Relaxed surfaces of KAgTa2Si4O14 (P21)

Miller indices refer to the conventional cell with roughly a = 8.8 Å, b = 8.8 Å, c = 7.9 Å, beta = 90.0°. A slab's termination, or an adsorbate's site, needn't be the most stable one. Unless it was free, the lattice is the bulk crystal's, which may come from another functional.

A (001) slab (4 Ag, 4 K, 56 O, 16 Si and 8 Ta atoms), relaxed in r2SCAN with the first 38 atoms held:
88
Lattice="8.7668 0 0 0 8.7873 0 0 0 31.296" pbc="T T F"
Si 3.298 1.203 13.305
Si 5.441 3.367 13.307
Si 1.061 5.431 13.314
Si 7.673 7.586 13.302
Ta 4.378 6.635 13.578
O 8.14 0.277 13.708
O 6.914 2.879 13.72
O 2.528 5.94 13.72
O 3.769 8.513 13.712
Ta 8.753 2.153 13.822
O 1.857 1.499 13.936
O 4.356 2.297 13.934
O 5.13 4.81 13.942
O 8.731 6.494 13.936
O 6.229 7.284 13.926
O 0.764 3.992 13.964
Ag 7.006 5.103 15.629
O 4.219 6.715 15.634
K 1.594 8.098 15.644
K 5.977 0.676 15.652
O 8.603 2.059 15.662
Ag 2.623 3.671 15.667
O 5.148 4.782 17.332
O 1.846 1.49 17.37
O 4.348 2.281 17.36
O 0.746 3.964 17.354
O 8.74 6.478 17.362
O 6.24 7.276 17.36
Ta 4.369 6.621 17.474
O 8.153 0.261 17.584
O 6.912 2.834 17.576
O 2.53 5.895 17.576
O 3.756 8.498 17.588
Ta 8.761 2.139 17.718
Si 3.29 1.188 17.994
Si 5.445 3.343 17.982
Si 1.058 5.407 17.989
Si 7.681 7.571 17.99
O 3.985 6.457 7.834
K 1.748 7.946 7.936
Ag 3.124 4.192 8.256
O 1.87 1.581 9.414
O 4.383 2.321 9.502
O 0.735 3.986 9.472
O 0.007 6.554 9.527
O 6.246 7.404 9.473
O 8.273 0.336 9.629
O 5.228 4.808 9.585
Ta 4.449 6.657 9.57
O 7.006 2.802 9.697
O 3.7 8.51 9.693
O 2.527 5.909 9.903
Ta 0.05 2.188 9.985
Si 3.311 1.219 10.1
Si 5.532 3.338 10.12
Si 7.698 7.663 10.088
Si 1.029 5.439 10.168
O 3.227 1.398 11.701
O 5.344 3.315 11.714
O 0.75 5.313 11.745
O 4.483 6.578 11.745
O 7.673 7.513 11.693
O 0.169 2.224 11.755
O 4.552 6.55 19.541
O 3.289 1.261 19.603
O 0.099 2.197 19.551
O 5.133 3.461 19.551
O 0.96 5.46 19.582
O 7.61 7.376 19.595
Si 5.413 3.335 21.128
Si 3.314 1.111 21.208
Si 1.149 5.436 21.176
Si 7.694 7.555 21.196
Ta 4.434 6.586 21.311
O 6.911 2.865 21.393
O 8.083 0.264 21.603
O 2.623 5.973 21.599
Ta 0.066 2.117 21.726
O 0.844 3.967 21.711
O 3.89 8.438 21.667
O 1.863 1.37 21.823
O 4.391 2.221 21.769
O 5.118 4.789 21.824
O 0 6.453 21.794
O 6.254 7.193 21.882
Ag 7.508 4.582 23.04
K 6.132 0.828 23.36
O 8.368 2.317 23.462

A (001) slab (4 Ag, 4 K, 56 O, 16 Si and 8 Ta atoms), relaxed in r2SCAN with the first 40 atoms held:
88
Lattice="8.7668 0 0 0 8.7873 0 0 0 29.6031" pbc="T T F"
O 3.271 1.402 11.728
O 0.085 2.217 11.732
O 5.255 3.409 11.722
O 0.872 5.378 11.73
O 4.468 6.57 11.72
O 7.654 7.386 11.725
Si 3.298 1.203 13.311
Si 5.441 3.367 13.312
Si 1.061 5.431 13.319
Si 7.673 7.586 13.308
Ta 4.378 6.635 13.583
O 8.14 0.277 13.713
O 6.914 2.879 13.725
O 2.528 5.94 13.725
O 3.769 8.513 13.717
Ta 8.753 2.153 13.827
O 1.857 1.499 13.942
O 4.356 2.297 13.94
O 5.13 4.81 13.947
O 8.731 6.494 13.942
O 6.229 7.284 13.932
O 0.764 3.992 13.969
Ag 7.006 5.103 15.634
O 4.219 6.715 15.639
K 1.594 8.098 15.649
K 5.977 0.676 15.657
O 8.603 2.059 15.667
Ag 2.623 3.671 15.673
O 5.148 4.782 17.338
O 1.846 1.49 17.375
O 4.348 2.281 17.365
O 0.746 3.964 17.359
O 8.74 6.478 17.367
O 6.24 7.276 17.365
Ta 4.369 6.621 17.48
O 8.153 0.261 17.589
O 6.912 2.834 17.582
O 2.53 5.895 17.581
O 3.756 8.498 17.594
Ta 8.761 2.139 17.723
Ag 1.761 3.176 7.578
O 4.2 6.798 7.749
O 8.511 2.325 7.843
K 6.056 0.66 7.991
K 1.741 7.955 7.981
Ag 7.423 4.34 8.093
O 5.308 4.726 9.404
O 6.315 7.242 9.447
O 1.852 1.383 9.494
O 4.296 2.293 9.494
O 0.036 6.421 9.506
Ta 4.444 6.573 9.506
O 0.786 3.916 9.618
O 8.233 0.171 9.661
O 2.59 5.853 9.707
O 3.836 8.492 9.737
O 6.844 2.602 9.842
Ta 8.757 2.053 9.863
Si 5.424 3.3 10.144
Si 7.727 7.502 10.136
Si 3.308 1.151 10.153
Si 1.14 5.376 10.168
Si 3.291 1.183 18.043
Si 5.439 3.346 18.026
Si 1.06 5.413 18.033
Si 7.675 7.568 18.039
O 4.486 6.526 19.519
O 3.211 1.321 19.63
O 0.1 2.224 19.611
O 5.327 3.358 19.619
O 0.9 5.358 19.623
O 7.645 7.487 19.631
Si 3.265 1.13 21.255
Si 5.427 3.314 21.255
Si 1.048 5.448 21.255
Ta 4.376 6.579 21.317
Si 7.644 7.623 21.261
Ta 8.755 2.175 21.457
O 8.076 0.358 21.648
O 6.941 2.857 21.648
O 2.56 5.891 21.609
O 3.682 8.396 21.597
O 1.778 1.5 21.801
O 4.369 2.199 21.786
O 0.656 3.968 21.805
O 5.047 4.793 21.774
O 8.75 6.555 21.789
O 6.155 7.266 21.768
